Relaxed surfaces of Zr27O11 (P321)

Miller indices refer to the conventional cell with roughly a = 5.6 Å, c = 23.9 Å. A slab's termination, or an adsorbate's site, needn't be the most stable one. Unless it was free, the lattice is the bulk crystal's, which may come from another functional.

A (11-25) slab (55 O and 135 Zr atoms), relaxed in r2SCAN with the first 61 atoms held:
190
Lattice="9.7132 0 0 4.8566 27.6706 0 0 0 26.8485" pbc="T T F"
Zr 9.71 15.167 11.338
Zr 3.201 15.132 11.398
Zr 6.515 15.135 11.393
O 12.951 22.975 11.641
O 9.713 1.22 11.866
O 1.619 7.147 12.096
O 3.238 13.087 12.335
O 4.857 19.147 12.644
O 8.094 19.135 12.637
Zr 6.49 20.919 12.62
Zr 9.692 20.925 12.61
Zr 12.957 20.938 12.588
O 11.332 19.158 12.65
Zr 4.895 26.821 12.788
Zr 8.097 26.785 12.85
Zr 11.29 26.818 12.792
Zr 1.656 5.086 13.028
Zr 8.057 5.086 13.028
O 6.475 25.207 12.953
Zr 4.857 5.053 13.084
Zr 4.86 23.644 13.068
Zr 8.054 23.612 13.122
Zr 11.369 23.609 13.127
O 3.238 3.476 13.192
Zr 1.617 1.901 13.299
Zr 3.279 11.022 13.266
Zr 6.472 10.988 13.324
Zr 9.675 11.025 13.261
Zr 4.82 1.866 13.357
Zr 8.133 1.868 13.354
O 4.857 9.403 13.422
Zr 3.24 7.819 13.525
Zr 4.878 16.89 13.492
Zr 8.08 16.884 13.501
Zr 11.326 16.903 13.47
Zr 6.436 7.787 13.58
Zr 9.75 7.785 13.583
O 6.475 15.318 13.646
Zr 4.853 13.747 13.756
Zr 8.058 13.712 13.815
Zr 11.372 13.715 13.81
O 8.094 21.554 14.059
O 9.713 27.47 14.283
O 6.475 5.726 14.514
O 8.094 11.666 14.752
Zr 4.835 19.504 15.028
Zr 8.101 19.517 15.006
Zr 11.347 19.499 15.037
O 3.238 17.715 15.055
O 6.475 17.737 15.068
O 9.713 17.726 15.061
Zr 6.434 25.398 15.21
Zr 9.752 25.4 15.205
Zr 12.954 25.364 15.267
Zr 3.2 3.665 15.446
Zr 6.513 3.665 15.446
O 11.332 23.786 15.37
Zr 9.713 3.632 15.502
Zr 6.512 22.189 15.545
Zr 9.716 22.224 15.485
Zr 12.911 22.191 15.54
O 3.251 15.888 7.701
O 1.627 0.377 7.909
Zr 12.895 23.457 7.924
Zr 6.46 2.041 8.001
O 11.272 21.912 8.036
Zr 9.674 23.375 7.975
Zr 6.419 23.521 7.966
Zr 3.222 1.958 8.073
Zr 9.692 1.96 8.091
O 4.833 22.018 8.065
O 7.983 21.953 8.097
O 3.243 6.351 8.162
Zr 8.076 7.983 8.239
Zr 11.356 26.376 8.241
Zr 1.6 7.924 8.329
Zr 4.842 7.917 8.312
Zr 4.894 26.36 8.297
Zr 7.993 26.406 8.266
O 4.875 12.264 8.398
Zr 3.369 13.951 8.389
Zr 1.671 4.691 8.538
Zr 4.769 4.713 8.527
Zr 8.077 4.686 8.496
Zr 11.009 19.81 8.53
Zr 6.484 13.836 8.577
Zr 9.735 13.859 8.569
O 6.524 18.263 8.627
Zr 9.682 10.615 8.73
Zr 8.088 19.801 8.744
Zr 3.283 10.629 8.785
Zr 6.389 10.638 8.756
Zr 4.862 16.669 8.756
Zr 4.875 19.781 8.823
Zr 11.415 16.582 8.934
Zr 8.062 16.596 9.008
O 8.097 24.368 9.185
O 4.83 2.643 9.418
O 6.451 8.587 9.659
O 8.074 14.551 9.906
Zr 4.887 0.54 10.31
Zr 1.563 0.578 10.331
O 6.43 20.551 10.309
O 9.628 20.562 10.27
Zr 11.331 22.232 10.296
Zr 4.843 22.331 10.286
Zr 8.059 22.346 10.297
Zr 8.083 0.557 10.392
O 13.189 20.526 10.39
O 11.345 26.615 10.492
Zr 3.185 6.523 10.582
Zr 6.505 6.498 10.572
Zr 9.701 6.505 10.635
Zr 9.746 25.041 10.582
O 8.103 4.889 10.744
Zr 12.908 25.007 10.66
Zr 6.535 25.056 10.696
Zr 6.469 3.306 10.831
Zr 4.822 12.428 10.823
Zr 8.123 12.428 10.827
Zr 3.291 3.29 10.928
Zr 9.67 3.275 10.92
Zr 11.307 12.432 10.865
O 9.725 10.817 10.988
Zr 3.226 18.336 11.009
Zr 8.089 9.241 11.073
Zr 6.477 18.314 11.05
Zr 9.736 18.326 11.071
Zr 4.909 9.218 11.166
Zr 11.288 9.21 11.157
O 11.335 16.748 11.179
O 8.094 2.055 15.63
Zr 4.791 9.602 15.689
Zr 8.154 9.602 15.681
Zr 9.665 0.44 15.772
Zr 3.254 0.467 15.788
Zr 6.466 0.476 15.796
Zr 11.332 9.574 15.77
Zr 3.215 15.508 15.813
Zr 6.453 15.506 15.823
Zr 9.735 15.489 15.808
O 9.704 7.996 15.854
Zr 1.588 6.393 16.025
Zr 4.892 6.395 16.02
Zr 8.115 6.381 15.992
O 11.333 13.917 16.017
Zr 6.526 12.245 16.249
Zr 3.193 12.318 16.231
Zr 9.704 12.34 16.225
O 12.926 20.091 16.482
O 4.861 26.004 16.699
O 1.641 4.287 16.934
O 3.245 10.266 17.191
O 8.086 16.178 17.206
O 4.831 16.336 17.242
O 11.313 16.327 17.283
Zr 3.222 18.031 17.348
Zr 6.471 18.026 17.436
Zr 9.64 18.024 17.417
Zr 4.926 23.953 17.589
Zr 11.25 23.96 17.648
Zr 1.7 2.25 17.841
Zr 4.807 20.736 17.81
Zr 11.184 20.701 17.757
Zr 8.079 23.813 17.809
Zr 8.02 2.263 17.898
Zr 6.42 8.223 18.035
Zr 7.904 20.549 17.99
O 6.401 22.271 17.965
Zr 6.417 26.714 18.047
Zr 12.88 26.678 17.997
Zr 4.835 2.148 18.072
Zr 3.318 8.22 18.096
Zr 9.719 8.216 18.113
Zr 4.875 14.213 18.104
Zr 8.017 14.175 18.11
O 3.151 0.606 18.23
Zr 11.365 14.272 18.194
Zr 9.483 26.563 18.187
Zr 3.227 5.001 18.277
Zr 9.682 4.956 18.257
Zr 6.319 4.893 18.451
O 4.825 6.584 18.45
Zr 8.066 10.936 18.499
Zr 4.822 11.017 18.527
Zr 11.291 10.92 18.554
O 6.44 12.568 18.619
O 8.077 18.59 18.664
O 9.697 24.622 18.855
O 6.466 2.941 19.104

A (11-23) slab (44 O and 108 Zr atoms), relaxed in r2SCAN with the first 64 atoms held:
152
Lattice="9.7132 0 0 4.8566 25.2956 0 0 0 25.2669" pbc="T T F"
O 11.332 18.932 10.621
O 1.619 2.278 10.695
O 6.475 10.615 10.661
Zr 9.71 17.41 11.028
Zr 9.716 0.766 11.106
Zr 4.818 14.644 11.063
Zr 8.136 14.643 11.069
Zr 11.329 14.62 11.132
Zr 6.515 17.389 11.088
Zr 12.914 17.387 11.094
Zr 3.198 0.745 11.166
Zr 6.512 0.743 11.171
Zr 6.49 23.301 11.187
Zr 9.692 23.305 11.177
Zr 12.957 23.313 11.153
O 9.713 13.083 11.531
O 4.857 21.566 11.549
O 8.094 21.554 11.545
O 4.857 4.753 11.568
O 11.332 21.578 11.554
Zr 8.096 11.548 11.935
Zr 9.713 8.748 12.031
Zr 3.2 8.77 11.97
Zr 6.513 8.77 11.97
Zr 4.894 11.526 11.999
Zr 11.293 11.527 11.995
O 8.094 7.221 12.438
O 3.238 15.558 12.404
O 8.094 24.2 12.478
Zr 6.473 5.695 12.844
Zr 4.878 19.513 12.813
Zr 8.08 19.509 12.823
Zr 11.326 19.521 12.789
Zr 1.577 2.896 12.873
Zr 4.895 2.898 12.868
Zr 8.097 2.874 12.936
Zr 3.277 5.674 12.905
Zr 9.676 5.673 12.908
O 6.475 1.345 13.339
O 11.332 9.682 13.306
O 6.475 18 13.265
Zr 3.279 13.71 13.713
Zr 9.675 13.712 13.708
Zr 4.853 16.478 13.673
Zr 8.058 16.455 13.738
Zr 11.372 16.457 13.733
Zr 6.472 13.688 13.776
Zr 4.835 22.372 13.821
Zr 8.101 22.381 13.797
Zr 11.347 22.369 13.832
Zr 6.512 25.106 13.815
Zr 9.716 25.129 13.75
Zr 12.911 25.108 13.81
O 9.713 3.821 14.212
O 4.857 12.151 14.176
O 6.475 20.646 14.198
O 9.713 20.634 14.194
O 12.951 20.621 14.19
Zr 1.656 7.837 14.614
Zr 8.057 7.837 14.614
Zr 3.24 10.616 14.579
Zr 6.436 10.595 14.64
Zr 9.75 10.593 14.643
Zr 4.857 7.816 14.676
Zr 1.632 4.869 7.642
Zr 9.707 7.509 7.63
Zr 11.309 21.316 7.633
Zr 4.894 4.821 7.704
Zr 8.137 4.776 7.697
Zr 3.235 7.459 7.66
Zr 6.48 7.354 7.754
Zr 4.793 21.352 7.795
O 6.522 3.247 7.862
O 6.543 19.93 7.857
Zr 8.157 21.437 7.875
O 11.332 11.647 8.297
Zr 11.346 18.433 8.436
Zr 1.633 1.73 8.514
Zr 4.885 1.736 8.549
Zr 8.015 1.718 8.547
Zr 9.775 15.669 8.538
Zr 4.866 18.413 8.456
Zr 8.039 18.365 8.476
Zr 6.519 15.564 8.562
Zr 3.32 15.66 8.56
Zr 8.103 24.316 8.571
O 4.932 14.024 8.696
Zr 11.271 24.139 8.657
Zr 4.94 24.165 8.676
O 9.705 5.7 8.927
Zr 11.421 9.742 9.148
O 6.385 22.423 9.1
O 13.009 22.425 9.088
O 9.748 22.457 9.088
Zr 3.268 12.553 9.152
Zr 9.778 12.519 9.321
Zr 8.153 9.645 9.444
Zr 4.856 9.671 9.434
Zr 6.412 12.478 9.393
O 3.237 8.145 9.782
O 8.095 16.524 9.752
O 12.953 25.151 9.761
Zr 9.755 3.827 10.202
Zr 6.438 3.887 10.202
Zr 1.601 6.658 10.188
Zr 6.474 20.44 10.213
Zr 9.726 20.446 10.248
Zr 3.227 3.858 10.257
Zr 4.799 6.623 10.297
Zr 8.153 6.592 10.27
Zr 12.935 20.455 10.253
O 3.242 6.312 15.099
O 8.105 14.589 15.06
O 12.934 23.254 15.116
Zr 1.638 4.773 15.41
Zr 6.473 18.63 15.406
Zr 6.442 1.912 15.535
Zr 9.787 1.942 15.452
Zr 9.752 18.588 15.49
Zr 12.916 18.581 15.509
Zr 4.789 4.716 15.635
Zr 3.265 1.871 15.733
Zr 8.21 4.731 15.698
O 6.47 8.758 15.938
O 11.325 17.052 16.056
O 1.566 0.392 16.154
Zr 6.383 15.467 16.194
Zr 9.71 15.506 16.208
Zr 8.168 12.742 16.314
Zr 12.952 21.421 16.328
Zr 11.202 24.121 16.272
Zr 4.807 24.173 16.309
Zr 4.784 12.73 16.382
Zr 3.103 15.377 16.401
O 8.073 19.772 16.361
O 4.844 19.884 16.404
O 11.336 19.882 16.435
Zr 6.496 21.445 16.408
Zr 9.64 21.413 16.4
O 4.908 2.852 16.539
Zr 7.923 24.026 16.538
Zr 11.317 12.677 16.575
O 9.631 11.207 17.008
Zr 8.035 9.679 17.149
Zr 6.556 6.948 17.215
Zr 3.246 6.961 17.231
Zr 9.691 6.971 17.216
Zr 4.777 9.592 17.18
Zr 11.26 9.607 17.191
O 3.234 13.61 17.47
O 8.088 5.666 17.621
O 8.102 22.249 17.551

A (11-23) slab (44 O and 108 Zr atoms), relaxed in r2SCAN with the first 67 atoms held:
152
Lattice="9.7132 0 0 4.8566 25.2956 0 0 0 25.2043" pbc="T T F"
Zr 6.469 20.454 10.529
Zr 6.434 3.829 10.613
Zr 9.752 3.831 10.608
Zr 1.617 6.628 10.584
Zr 4.82 6.605 10.648
Zr 8.133 6.607 10.645
Zr 9.734 20.445 10.553
Zr 12.936 20.442 10.563
Zr 3.241 3.807 10.676
O 6.475 10.615 11.046
O 11.332 18.932 11.005
O 1.619 2.278 11.079
Zr 4.818 14.644 11.448
Zr 9.71 17.41 11.413
Zr 9.716 0.766 11.49
Zr 8.136 14.643 11.453
Zr 11.329 14.62 11.516
Zr 6.515 17.389 11.473
Zr 12.914 17.387 11.478
Zr 12.957 23.313 11.537
Zr 3.198 0.745 11.55
Zr 6.512 0.743 11.555
Zr 6.49 23.301 11.572
Zr 9.692 23.305 11.561
O 9.713 13.083 11.916
O 4.857 21.566 11.934
O 8.094 21.554 11.93
O 11.332 21.578 11.938
O 4.857 4.753 11.952
Zr 8.096 11.548 12.319
Zr 9.713 8.748 12.416
Zr 3.2 8.77 12.354
Zr 6.513 8.77 12.354
Zr 4.894 11.526 12.383
Zr 11.293 11.527 12.38
O 8.094 7.221 12.822
O 3.238 15.558 12.789
O 8.094 24.2 12.863
Zr 6.473 5.695 13.229
Zr 4.878 19.513 13.197
Zr 8.08 19.509 13.208
Zr 11.326 19.521 13.173
Zr 1.577 2.896 13.258
Zr 4.895 2.898 13.252
Zr 8.097 2.874 13.321
Zr 3.277 5.674 13.289
Zr 9.676 5.673 13.292
O 6.475 18 13.65
O 6.475 1.345 13.723
O 11.332 9.682 13.69
Zr 3.279 13.71 14.097
Zr 9.675 13.712 14.092
Zr 4.853 16.478 14.057
Zr 8.058 16.455 14.122
Zr 11.372 16.457 14.117
Zr 9.716 25.129 14.135
Zr 6.472 13.688 14.16
Zr 4.835 22.372 14.205
Zr 8.101 22.381 14.181
Zr 11.347 22.369 14.216
Zr 6.512 25.106 14.2
Zr 12.911 25.108 14.194
O 9.713 3.821 14.596
O 4.857 12.151 14.56
O 6.475 20.646 14.583
O 9.713 20.634 14.578
O 12.951 20.621 14.574
O 8.101 8.78 7.639
O 12.947 17.454 7.707
O 3.25 0.81 7.836
Zr 3.227 7.492 8.028
Zr 6.495 7.478 8.039
Zr 11.376 21.329 7.969
Zr 4.931 4.841 8.079
Zr 8.158 4.761 8.11
Zr 1.704 4.861 8.073
Zr 9.632 7.498 8.051
Zr 4.826 21.426 8.127
O 6.555 3.24 8.236
O 6.572 19.957 8.178
Zr 8.216 21.399 8.182
Zr 4.831 18.492 8.553
Zr 4.869 1.771 8.676
O 11.283 11.603 8.683
Zr 1.679 1.734 8.848
Zr 3.442 15.728 8.802
Zr 8.042 18.372 8.842
Zr 11.396 18.402 8.766
Zr 8.016 1.711 8.923
Zr 8.118 24.317 8.86
Zr 6.527 15.566 8.953
Zr 9.784 15.616 8.989
O 4.925 14.024 9.096
Zr 11.262 24.132 9.078
Zr 4.964 24.189 9.125
O 9.718 5.678 9.322
Zr 3.225 12.554 9.488
O 13.028 22.423 9.456
O 6.464 22.46 9.461
O 9.678 22.48 9.462
Zr 7.981 9.716 9.563
Zr 11.406 9.747 9.627
Zr 9.758 12.514 9.72
Zr 4.832 9.674 9.849
Zr 6.394 12.49 9.798
O 8.085 16.542 10.127
O 12.942 25.151 10.148
O 3.229 8.133 10.161
Zr 1.675 7.817 14.961
Zr 8.031 7.848 14.988
Zr 9.744 10.548 15.043
Zr 3.247 10.581 15.002
Zr 6.428 10.597 15.041
Zr 4.874 7.78 15.075
O 8.094 14.596 15.434
O 3.236 6.299 15.481
O 12.942 23.271 15.518
Zr 1.618 4.775 15.826
Zr 8.038 4.804 15.818
Zr 6.476 18.633 15.808
Zr 6.42 1.922 15.93
Zr 9.773 1.959 15.863
Zr 9.742 18.586 15.901
Zr 12.909 18.565 15.911
Zr 3.218 1.888 16.071
Zr 4.772 4.718 16.12
O 6.482 8.738 16.329
O 11.313 17.033 16.459
O 1.549 0.419 16.559
Zr 3.247 15.462 16.583
Zr 9.698 15.513 16.612
Zr 4.876 12.744 16.74
Zr 8.161 12.743 16.694
Zr 11.266 12.728 16.676
Zr 6.427 15.443 16.678
Zr 9.721 21.351 16.747
Zr 12.984 21.421 16.689
Zr 6.425 21.472 16.731
Zr 8.006 24.088 16.716
Zr 11.213 24.077 16.716
Zr 4.816 24.181 16.747
O 4.844 19.858 16.793
O 8.052 19.871 16.779
O 4.857 2.804 16.94
O 11.371 19.859 16.85
O 9.666 11.207 17.378
Zr 9.709 7.094 17.495
Zr 6.478 6.945 17.64
Zr 3.241 6.999 17.602
Zr 4.85 9.594 17.612
Zr 11.301 9.64 17.552
Zr 8.05 9.674 17.555

A (11-22) slab (44 O and 108 Zr atoms), relaxed in r2SCAN with the first 59 atoms held:
152
Lattice="9.7132 0 0 0 24.5063 0 0 0 26.8558" pbc="T T F"
Zr 8.097 5.432 11.194
O 4.857 14.788 11.426
O 6.475 3.955 11.76
Zr 3.24 13.305 11.992
O 8.094 17.343 12.026
Zr 0.021 21.318 12.006
Zr 3.223 21.316 12.016
Zr 6.469 21.324 11.981
Zr 0.037 13.29 12.058
Zr 6.436 13.291 12.055
Zr 4.86 2.497 12.331
Zr 1.656 10.547 12.327
Zr 8.057 10.547 12.327
Zr 1.656 2.481 12.399
Zr 8.054 2.482 12.393
O 0 6.51 12.36
Zr 4.857 10.532 12.39
O 1.619 19.863 12.619
Zr 3.244 24.276 12.675
Zr 6.49 24.267 12.71
Zr 9.692 24.27 12.699
O 3.238 9.058 12.959
Zr 6.515 18.379 13.25
Zr 9.71 18.394 13.188
Zr 3.201 18.378 13.255
O 1.619 22.594 13.261
O 4.857 22.581 13.258
O 8.094 22.569 13.255
Zr 1.617 7.585 13.528
Zr 4.818 15.648 13.521
Zr 8.136 15.646 13.527
Zr 4.82 7.569 13.594
Zr 8.133 7.57 13.59
O 6.475 11.598 13.556
Zr 1.616 15.631 13.592
O 8.094 0.794 13.897
Zr 0.039 4.807 13.853
Zr 3.241 4.79 13.924
Zr 6.434 4.805 13.859
O 0 14.146 14.155
O 1.619 3.314 14.489
Zr 8.096 12.664 14.722
Zr 1.612 20.683 14.71
Zr 4.878 20.677 14.735
Zr 8.08 20.674 14.746
Zr 1.58 12.649 14.784
Zr 4.894 12.648 14.788
O 3.238 16.701 14.756
Zr 3.198 1.84 15.123
Zr 6.512 1.839 15.128
Zr 0.003 1.855 15.061
O 4.857 5.869 15.09
Zr 0 9.891 15.12
Zr 3.2 9.905 15.056
Zr 6.513 9.905 15.056
O 6.475 19.221 15.348
Zr 1.634 23.626 15.44
Zr 4.835 23.628 15.429
Zr 8.101 23.634 15.404
O 3.23 10.03 7.647
Zr 6.55 19.638 7.828
Zr 3.169 19.668 7.829
Zr 9.708 19.586 7.939
Zr 8.22 17.024 8.117
Zr 1.633 8.773 8.208
Zr 4.772 8.803 8.186
Zr 8.062 8.764 8.16
Zr 1.718 16.93 8.18
Zr 4.955 17.058 8.192
Zr 6.485 6.158 8.419
O 6.431 12.964 8.401
Zr 3.246 6.115 8.544
Zr 9.681 6.129 8.523
O 0.104 15.43 8.479
O 1.638 4.597 8.84
Zr 8.091 14.008 9.076
Zr 4.89 13.998 9.293
O 3.257 18.019 9.3
Zr 1.623 21.875 9.282
Zr 3.122 11.186 9.434
Zr 1.554 13.983 9.369
Zr 4.781 21.931 9.412
Zr 8.156 21.942 9.448
Zr 6.54 11.195 9.513
Zr 6.496 3.159 9.65
O 4.846 7.128 9.644
Zr 0.035 3.152 9.675
Zr 3.144 3.151 9.678
Zr 9.687 11.171 9.736
O 6.483 20.523 9.845
Zr 8.074 0.457 10.043
Zr 1.552 0.376 10.106
Zr 4.917 0.376 10.135
O 8.089 9.662 10.214
Zr 1.677 19.037 10.535
Zr 8.031 19.022 10.546
Zr 4.852 19.091 10.456
O 9.684 23.192 10.636
Zr 9.69 16.312 10.747
O 3.32 23.164 10.661
O 6.409 23.193 10.675
Zr 6.483 8.192 10.791
O 1.618 12.267 10.787
Zr 6.497 16.232 10.792
Zr 3.299 16.3 10.795
Zr 3.307 8.22 10.888
Zr 9.657 8.198 10.876
O 3.233 1.451 11.121
Zr 4.889 5.422 11.098
Zr 1.581 5.473 11.092
O 8.092 8.435 15.696
Zr 4.867 17.749 15.867
O 3.223 21.944 15.981
O 6.481 21.962 15.968
O 9.711 21.97 15.988
Zr 1.695 17.719 16.107
Zr 8.003 17.681 16.112
Zr 3.188 6.976 16.203
Zr 6.476 6.951 16.203
Zr 3.311 14.95 16.198
O 1.612 10.943 16.273
Zr 9.681 14.904 16.29
Zr 4.921 4.155 16.538
Zr 9.628 6.926 16.489
Zr 6.484 14.874 16.475
O 3.223 0.145 16.618
Zr 1.563 4.127 16.622
Zr 8.088 4.104 16.793
O 4.759 13.497 17.083
O 8.127 15.926 17.189
O 6.412 2.683 17.399
Zr 6.36 11.924 17.445
Zr 9.625 11.913 17.401
Zr 3.15 12.018 17.389
Zr 0.036 20.116 17.39
Zr 3.177 20.083 17.431
Zr 6.479 20.137 17.356
O 0.009 5.131 17.527
Zr 4.834 9.392 17.646
Zr 1.504 1.14 17.682
Zr 4.806 1.192 17.7
Zr 8.073 9.317 17.736
Zr 1.633 9.304 17.758
Zr 7.913 1.076 17.948
O 1.554 18.794 17.867
Zr 3.221 22.977 18.041
Zr 6.49 22.994 18.119
Zr 9.64 23.002 18.113
O 8.079 21.307 18.276
O 4.826 21.426 18.284
O 1.608 21.526 18.31
O 8.081 23.931 19.16

A (11-22) slab (44 O and 108 Zr atoms), relaxed in r2SCAN with the first 60 atoms held:
152
Lattice="9.7132 0 0 0 24.5063 0 0 0 25.697" pbc="T T F"
O 1.619 19.863 10.867
Zr 3.244 24.276 10.923
Zr 9.692 24.27 10.948
Zr 6.49 24.267 10.959
O 3.238 9.058 11.208
Zr 9.71 18.394 11.437
Zr 3.201 18.378 11.504
Zr 6.515 18.379 11.499
O 1.619 22.594 11.509
O 4.857 22.581 11.506
O 8.094 22.569 11.504
Zr 1.617 7.585 11.777
Zr 4.82 7.569 11.842
Zr 8.133 7.57 11.839
O 6.475 11.598 11.805
Zr 1.616 15.631 11.841
Zr 4.818 15.648 11.77
Zr 8.136 15.646 11.776
O 8.094 0.794 12.146
Zr 0.039 4.807 12.102
Zr 6.434 4.805 12.108
Zr 3.241 4.79 12.172
O 0 14.146 12.404
O 1.619 3.314 12.738
Zr 1.58 12.649 13.033
Zr 4.894 12.648 13.036
Zr 8.096 12.664 12.971
O 3.238 16.701 13.005
Zr 1.612 20.683 12.959
Zr 4.878 20.677 12.984
Zr 8.08 20.674 12.995
Zr 0.003 1.855 13.31
O 4.857 5.869 13.339
Zr 3.2 9.905 13.305
Zr 6.513 9.905 13.305
Zr 3.198 1.84 13.372
Zr 6.512 1.839 13.377
Zr 0 9.891 13.368
O 6.475 19.221 13.597
Zr 1.634 23.626 13.689
Zr 4.835 23.628 13.678
Zr 8.101 23.634 13.653
O 8.094 8.416 13.937
Zr 1.659 17.738 14.228
Zr 8.058 17.736 14.234
Zr 4.853 17.752 14.166
O 0 21.94 14.236
O 3.238 21.927 14.233
O 6.475 21.952 14.239
Zr 6.473 6.943 14.506
O 1.619 10.957 14.535
Zr 3.279 15.005 14.505
Zr 9.675 15.006 14.5
Zr 3.277 6.929 14.569
Zr 9.676 6.928 14.572
Zr 6.472 14.99 14.57
Zr 1.577 4.164 14.837
Zr 4.895 4.165 14.832
O 3.238 0.152 14.875
Zr 8.097 4.149 14.902
Zr 1.611 13.924 7.605
Zr 4.904 13.929 7.624
Zr 1.631 21.968 7.635
Zr 8.113 13.821 7.77
O 3.229 18.116 7.814
Zr 4.849 22.058 7.767
Zr 6.513 3.11 7.923
Zr 3.222 3.156 7.928
Zr 6.613 11.297 7.92
Zr 8.203 22.079 7.873
Zr 0.045 3.179 7.997
Zr 0.125 11.193 7.964
Zr 3.36 11.328 7.975
O 6.6 20.602 7.97
Zr 8.144 0.553 8.208
O 4.857 7.285 8.16
O 8.217 9.709 8.263
Zr 1.583 0.311 8.352
Zr 4.972 0.402 8.362
Zr 4.845 19.195 8.498
Zr 1.655 19.172 8.677
Zr 8.058 19.096 8.782
Zr 6.507 8.302 8.878
Zr 3.327 16.341 8.862
O 0.098 23.203 8.979
O 3.287 23.163 8.976
O 6.387 23.2 8.983
Zr 9.663 8.247 9.136
Zr 3.298 8.281 9.056
O 1.653 12.275 9.089
Zr 4.947 5.47 9.181
Zr 0.081 16.236 9.159
Zr 6.477 16.264 9.158
O 3.239 1.451 9.341
Zr 1.683 5.406 9.464
Zr 8.097 5.442 9.488
O 4.856 14.809 9.662
O 6.485 3.96 9.978
Zr 3.233 13.388 10.234
O 8.097 17.385 10.195
Zr 0.067 13.29 10.315
Zr 6.41 13.308 10.329
Zr 0.026 21.327 10.337
Zr 3.249 21.306 10.309
Zr 6.493 21.317 10.284
Zr 8.087 10.594 10.533
Zr 1.657 2.46 10.635
Zr 4.84 2.522 10.552
Zr 8.046 2.474 10.64
O 0.004 6.537 10.552
Zr 4.895 10.5 10.575
Zr 1.696 10.565 10.575
O 4.862 13.541 15.146
O 6.489 2.689 15.487
Zr 3.265 12.034 15.621
O 8.098 16.063 15.718
Zr 6.467 20.067 15.665
Zr 0.029 20.026 15.763
Zr 3.203 20.046 15.779
Zr 0.109 12.014 15.907
Zr 6.405 11.997 15.852
Zr 4.87 1.233 15.983
Zr 1.696 9.237 15.979
O 9.708 5.244 16.05
Zr 8.059 9.199 16.064
Zr 8.04 1.168 16.206
Zr 1.744 1.232 16.309
Zr 4.871 9.199 16.276
Zr 3.25 22.946 16.26
Zr 9.675 22.942 16.297
Zr 6.544 22.967 16.352
O 1.606 18.575 16.484
O 8.095 21.328 16.477
O 1.623 21.425 16.542
O 4.864 21.43 16.522
Zr 3.264 17.056 16.801
Zr 9.689 17.09 16.801
O 3.158 7.803 16.861
Zr 6.428 17.029 16.899
O 6.527 10.243 16.968
Zr 4.778 6.238 17.227
Zr 7.99 6.198 17.173
Zr 1.556 6.303 17.153
Zr 1.593 14.389 17.151
Zr 4.889 14.421 17.206
Zr 8.176 14.387 17.169
O 8.179 23.939 17.317
Zr 0.093 3.597 17.529
Zr 6.454 3.603 17.539
Zr 3.23 3.652 17.519
O 9.702 13.152 17.719
O 1.634 2.383 18.09
